Relaxed structures: P63/mmc Ti3Al(10-10) on Im-3m W(100)

3 cells of Ti3Al(10-10) on 8 of W(100), with [0001] along [01-1]; the film is strained by +3.8% and −3.4% in the plane and −0.8% along its normal. The learned potential PET-MAD placed the film on the substrate, for up to three pairs of terminations. DFT then relaxed up to 6 Å on each side of the interface, with the rest of the substrate held and the rest of the film rigid, and the same atoms of each slab alone.

The interface (18 Al, 54 Ti and 64 W atoms), relaxed in r2SCAN+rVV10:
136
Lattice="3.1589 3.1589 0 -12.6354 12.6354 0 0 0 40.32" pbc="T T F"
W -1.573 1.579 7.394
W -4.732 4.738 7.394
W -1.573 4.738 7.394
W -7.891 7.897 7.394
W -4.732 7.897 7.394
W -11.05 11.056 7.394
W -7.891 11.056 7.394
W -11.05 14.214 7.394
W 0.002 0.001 8.789
W -3.156 3.159 8.789
W 0.002 3.159 8.789
W -6.315 6.318 8.789
W -3.156 6.318 8.789
W -9.474 9.477 8.789
W -6.315 9.477 8.789
W -9.474 12.636 8.789
W -1.579 1.579 10.439
W 1.58 1.579 10.439
W -4.738 4.738 10.439
W -1.579 4.738 10.439
W -7.897 7.897 10.439
W -4.738 7.897 10.439
W -11.055 11.056 10.439
W -7.897 11.056 10.439
W 0 0 11.983
W -3.159 3.159 11.983
W 0 3.159 11.983
W -6.318 6.318 11.983
W -3.159 6.318 11.983
W -9.476 9.476 11.983
W -6.318 9.477 11.983
W -9.476 12.635 11.983
W -1.582 1.582 13.593
W 1.579 1.58 13.589
W -4.737 4.737 13.574
W -1.577 4.736 13.591
W -7.898 7.899 13.574
W -4.738 7.897 13.567
W -11.053 11.054 13.593
W -7.9 11.059 13.591
W 0 0 15.133
W -6.318 6.318 15.112
W -3.156 6.316 15.127
W -6.32 9.479 15.127
W -3.162 3.162 15.151
W -0.006 3.165 15.153
W -9.474 9.474 15.15
W -9.47 12.63 15.154
W 1.579 1.58 16.739
W -4.766 4.767 16.733
W -7.869 7.87 16.733
W -4.738 7.898 16.683
W -1.594 1.595 16.771
W -1.6 4.76 16.759
W -11.041 11.042 16.771
W -7.876 11.036 16.759
W 0 0.001 18.228
W -0.023 3.183 18.336
W -3.253 3.254 18.303
W -6.318 6.319 18.333
W -3.289 6.449 18.265
W -6.187 9.347 18.265
W -9.382 9.383 18.302
W -9.452 12.612 18.337
Ti -1.351 1.353 19.873
Ti -1.919 5.079 19.888
Ti -7.557 10.718 19.888
Ti -11.283 11.285 19.873
Ti -4.896 4.898 20.001
Ti -7.739 7.741 20.001
Ti 1.58 1.58 20.052
Al -4.738 7.899 20.261
Ti -3.02 3.022 21.024
Ti -9.615 9.618 21.023
Al -0.272 3.433 21.111
Al -9.204 12.364 21.111
Al 0 0.002 22.21
Ti -6.318 6.32 22.243
Ti -1.951 1.952 22.723
Al -4.356 4.358 22.659
Al -8.28 8.282 22.659
Ti -10.684 10.685 22.721
Ti -3.72 6.881 22.976
Ti -5.756 8.916 22.975
Ti -1.599 4.759 23.086
Ti -7.877 11.039 23.086
Ti 0.633 2.528 23.366
Ti -10.11 13.269 23.365
Ti -1.018 1.022 24.965
Ti -5.229 5.234 24.965
Ti -0.036 6.352 24.963
Ti -9.441 9.446 24.965
Ti -4.248 10.564 24.963
Ti -8.459 14.776 24.963
Al 1.58 1.582 25.739
Ti -0.527 3.689 25.709
Al -2.632 5.794 25.739
Ti -4.739 7.901 25.709
Al -6.844 10.006 25.739
Ti -8.951 12.112 25.709
Ti 0 0.002 27.413
Al -2.106 2.108 27.382
Ti -4.211 4.214 27.413
Al -6.318 6.32 27.382
Ti -8.423 8.426 27.413
Al -10.529 10.532 27.382
Ti 0.49 2.666 28.156
Ti -1.546 4.711 28.159
Ti -3.722 6.878 28.156
Ti -5.757 8.923 28.159
Ti -7.934 11.09 28.156
Ti -9.969 13.135 28.159
Ti -1.079 1.08 29.9
Ti -3.127 3.128 29.904
Ti -5.291 5.292 29.9
Ti -7.339 7.34 29.904
Ti -9.503 9.504 29.9
Ti -11.551 11.551 29.904
Al -0.525 3.685 30.63
Al -4.737 7.897 30.63
Al -8.949 12.108 30.63
Ti 1.582 1.58 30.654
Ti -2.63 5.791 30.654
Ti -6.842 10.003 30.654
Al 3.159 3.157 32.343
Ti 1.054 5.263 32.285
Al -1.053 7.369 32.343
Ti -3.158 9.475 32.285
Al -5.265 11.581 32.343
Ti -7.37 13.687 32.285
Ti 0.495 2.661 32.985
Ti -1.547 4.703 32.981
Ti -3.717 6.873 32.985
Ti -5.758 8.915 32.981
Ti -7.928 11.084 32.985
Ti -9.97 13.127 32.981

The strained slab of P63/mmc Ti3Al(10-10) alone (18 Al and 54 Ti atoms), relaxed in r2SCAN+rVV10:
72
Lattice="3.1589 3.1589 0 -12.6354 12.6354 0 0 0 25.92" pbc="T T F"
Ti -1.015 1.019 6.504
Ti -3.204 3.207 6.504
Ti -5.227 5.231 6.504
Ti -7.416 7.419 6.504
Ti -9.439 9.442 6.504
Ti -11.628 11.631 6.504
Al -0.53 3.693 7.115
Al -4.742 7.904 7.115
Al -8.954 12.116 7.115
Ti 1.576 1.587 7.25
Ti -2.636 5.798 7.25
Ti -6.848 10.01 7.25
Ti -2.11 2.113 8.818
Ti -6.321 6.325 8.818
Ti -10.533 10.537 8.818
Al -0.004 0.007 8.864
Al -4.216 4.219 8.864
Al -8.428 8.431 8.864
Ti 0.562 2.601 9.622
Ti -1.623 4.784 9.621
Ti -3.65 6.813 9.622
Ti -5.834 8.996 9.621
Ti -7.862 11.025 9.622
Ti -10.046 13.208 9.621
Ti -1.02 1.027 11.365
Ti -3.197 3.198 11.363
Ti -5.232 5.239 11.365
Ti -7.409 7.41 11.363
Ti -9.444 9.45 11.365
Ti -11.621 11.622 11.363
Al 1.577 1.587 12.139
Ti -0.53 3.694 12.108
Al -2.635 5.799 12.139
Ti -4.742 7.905 12.108
Al -6.847 10.011 12.139
Ti -8.953 12.117 12.108
Ti -0.002 0.007 13.813
Al -2.109 2.113 13.782
Ti -4.214 4.219 13.813
Al -6.32 6.325 13.782
Ti -8.426 8.431 13.813
Al -10.532 10.537 13.782
Ti 0.487 2.671 14.556
Ti -1.548 4.716 14.559
Ti -3.724 6.883 14.556
Ti -5.76 8.928 14.559
Ti -7.936 11.095 14.556
Ti -9.972 13.14 14.559
Ti -1.082 1.085 16.3
Ti -3.13 3.132 16.304
Ti -5.294 5.297 16.3
Ti -7.341 7.344 16.304
Ti -9.505 9.508 16.3
Ti -11.553 11.556 16.304
Al -0.528 3.69 17.03
Al -4.74 7.901 17.03
Al -8.952 12.113 17.03
Ti 1.579 1.584 17.054
Ti -2.632 5.796 17.054
Ti -6.844 10.008 17.054
Al -0.003 0.003 18.743
Ti -2.108 2.109 18.685
Al -4.215 4.215 18.743
Ti -6.319 6.321 18.685
Al -8.427 8.427 18.743
Ti -10.531 10.533 18.685
Ti 0.492 2.665 19.384
Ti -1.549 4.708 19.38
Ti -3.719 6.877 19.384
Ti -5.761 8.92 19.38
Ti -7.931 11.089 19.384
Ti -9.973 13.132 19.38

The interface (18 Al, 54 Ti and 64 W atoms), relaxed in r2SCAN+rVV10:
136
Lattice="3.1589 3.1589 0 -12.6354 12.6354 0 0 0 40.32" pbc="T T F"
W -1.573 1.579 7.292
W -4.732 4.738 7.292
W -1.573 4.738 7.292
W -7.891 7.897 7.292
W -4.732 7.897 7.292
W -11.05 11.056 7.292
W -7.891 11.056 7.292
W -11.05 14.214 7.292
W 0.002 0.001 8.687
W -3.156 3.159 8.687
W 0.002 3.159 8.687
W -6.315 6.318 8.687
W -3.156 6.318 8.687
W -9.474 9.477 8.687
W -6.315 9.477 8.687
W -9.474 12.636 8.687
W -1.579 1.579 10.338
W 1.58 1.579 10.338
W -4.738 4.738 10.338
W -1.579 4.738 10.338
W -7.897 7.897 10.338
W -4.738 7.897 10.338
W -11.055 11.056 10.338
W -7.897 11.056 10.338
W 0 0 11.881
W -3.159 3.159 11.881
W 0 3.159 11.881
W -6.318 6.318 11.881
W -3.159 6.318 11.881
W -9.476 9.476 11.881
W -6.318 9.477 11.881
W -9.476 12.635 11.881
W -1.576 1.577 13.488
W 1.579 1.58 13.493
W -4.739 4.739 13.474
W -1.577 4.736 13.474
W -7.897 7.897 13.474
W -4.738 7.897 13.48
W -11.059 11.059 13.488
W -7.9 11.059 13.474
W -3.156 3.157 15.025
W 0.002 3.157 15.044
W -6.318 6.318 15.026
W -3.16 6.319 15.033
W -9.479 9.479 15.025
W -6.317 9.476 15.033
W -9.478 12.638 15.044
W 0 0.001 15.057
W -4.737 4.738 16.626
W -1.576 4.736 16.628
W -7.899 7.899 16.627
W -4.738 7.898 16.644
W -7.9 11.06 16.628
W -1.58 1.58 16.659
W 1.579 1.58 16.669
W -11.056 11.056 16.659
W -3.151 3.152 18.138
W -6.318 6.319 18.132
W -9.484 9.485 18.138
W 0 0.001 18.234
W 0.009 3.151 18.198
W -3.118 6.278 18.178
W -6.359 9.518 18.178
W -9.485 12.645 18.197
Al -1.748 1.75 19.751
Ti -4.555 4.556 19.778
Ti -8.081 8.082 19.779
Al -10.888 10.889 19.75
Ti -1.523 4.684 19.906
Ti -7.954 11.114 19.906
Al -6.318 6.319 20.615
Ti -3.687 6.847 20.78
Ti -5.791 8.951 20.78
Ti -0.001 0.002 20.876
Ti 0.471 2.69 20.852
Ti -9.948 13.109 20.851
Ti -3.168 3.171 22.111
Ti -9.467 9.469 22.109
Ti -1.199 1.202 22.588
Ti -5.223 5.226 22.631
Ti -7.411 7.414 22.632
Ti -11.435 11.438 22.588
Ti 1.58 1.582 23.093
Al -0.604 3.766 23.188
Ti -2.615 5.777 23.16
Al -4.738 7.899 23.224
Ti -6.862 10.024 23.16
Al -8.872 12.034 23.187
Al 0.001 0.002 24.883
Ti -2.105 2.108 24.914
Al -4.211 4.213 24.883
Ti -6.316 6.319 24.914
Al -8.423 8.425 24.883
Ti -10.528 10.531 24.914
Ti 0.561 2.605 25.659
Ti -1.615 4.772 25.656
Ti -3.65 6.817 25.659
Ti -5.827 8.983 25.656
Ti -7.862 11.028 25.659
Ti -10.038 13.195 25.656
Ti -1.017 1.022 27.4
Ti -5.228 5.233 27.4
Ti -0.035 6.352 27.397
Ti -9.44 9.445 27.4
Ti -4.247 10.564 27.397
Ti -8.458 14.775 27.397
Ti -0.526 3.688 28.143
Ti -4.738 7.9 28.143
Ti -8.95 12.112 28.143
Al 1.58 1.582 28.174
Al -2.631 5.793 28.174
Al -6.843 10.005 28.174
Ti -4.208 4.211 29.849
Al 1.052 5.264 29.797
Ti -8.42 8.423 29.849
Al -3.16 9.476 29.797
Ti -12.631 12.635 29.849
Al -7.372 13.688 29.797
Ti 0.506 2.656 30.589
Ti -1.558 4.718 30.593
Ti -3.706 6.868 30.589
Ti -5.77 8.93 30.593
Ti -7.918 11.08 30.589
Ti -9.981 13.142 30.593
Ti -1.076 1.083 32.269
Ti -3.114 3.119 32.273
Ti -5.287 5.295 32.269
Ti -7.326 7.33 32.273
Ti -9.499 9.506 32.269
Ti -11.538 11.542 32.273
Ti 1.581 1.58 33.025
Ti -2.631 5.792 33.025
Ti -6.843 10.004 33.025
Al -0.521 3.684 33.084
Al -4.732 7.896 33.084
Al -8.944 12.107 33.084

The strained slab of P63/mmc Ti3Al(10-10) alone (18 Al and 54 Ti atoms), relaxed in r2SCAN+rVV10:
72
Lattice="3.1589 3.1589 0 -12.6354 12.6354 0 0 0 26.88" pbc="T T F"
Ti 0.002 0.003 6.846
Ti -4.211 4.216 6.846
Ti -8.423 8.428 6.846
Al -2.106 2.111 6.857
Al -6.317 6.322 6.857
Al -10.529 10.534 6.857
Ti 0.524 2.64 7.665
Ti -1.576 4.74 7.665
Ti -3.688 6.851 7.665
Ti -5.788 8.952 7.665
Ti -7.899 11.063 7.665
Ti -10 13.164 7.665
Ti -1.076 1.081 9.38
Ti -3.134 3.139 9.38
Ti -5.288 5.293 9.38
Ti -7.346 7.351 9.38
Ti -9.5 9.504 9.38
Ti -11.558 11.563 9.38
Ti 1.579 1.585 10.142
Al -0.526 3.69 10.125
Ti -2.632 5.796 10.142
Al -4.738 7.901 10.124
Ti -6.844 10.008 10.142
Al -8.949 12.113 10.124
Al 0.002 0.003 11.797
Ti -2.104 2.109 11.828
Al -4.21 4.215 11.797
Ti -6.316 6.321 11.828
Al -8.422 8.427 11.797
Ti -10.528 10.533 11.828
Ti 0.562 2.606 12.574
Ti -1.614 4.773 12.571
Ti -3.65 6.818 12.574
Ti -5.826 8.985 12.571
Ti -7.862 11.03 12.574
Ti -10.038 13.197 12.571
Ti -1.016 1.023 14.314
Ti -3.193 3.195 14.312
Ti -5.228 5.235 14.314
Ti -7.405 7.406 14.312
Ti -9.44 9.447 14.314
Ti -11.617 11.618 14.312
Al 1.581 1.583 15.088
Ti -0.526 3.69 15.057
Al -2.631 5.795 15.088
Ti -4.737 7.902 15.057
Al -6.843 10.007 15.088
Ti -8.949 12.113 15.057
Al -2.106 2.107 16.711
Al -6.318 6.319 16.711
Al -10.53 10.531 16.711
Ti -4.207 4.213 16.764
Ti -8.419 8.425 16.764
Ti -12.631 12.636 16.764
Ti 0.506 2.658 17.504
Ti -1.557 4.72 17.507
Ti -3.706 6.87 17.504
Ti -5.769 8.931 17.507
Ti -7.917 11.081 17.504
Ti -9.981 13.143 17.507
Ti -1.075 1.084 19.184
Ti -3.114 3.12 19.188
Ti -5.287 5.296 19.184
Ti -7.326 7.332 19.188
Ti -9.499 9.508 19.184
Ti -11.537 11.544 19.188
Ti 1.582 1.582 19.939
Ti -2.63 5.793 19.939
Ti -6.842 10.005 19.939
Al -0.52 3.685 19.999
Al -4.732 7.897 19.999
Al -8.944 12.109 19.999
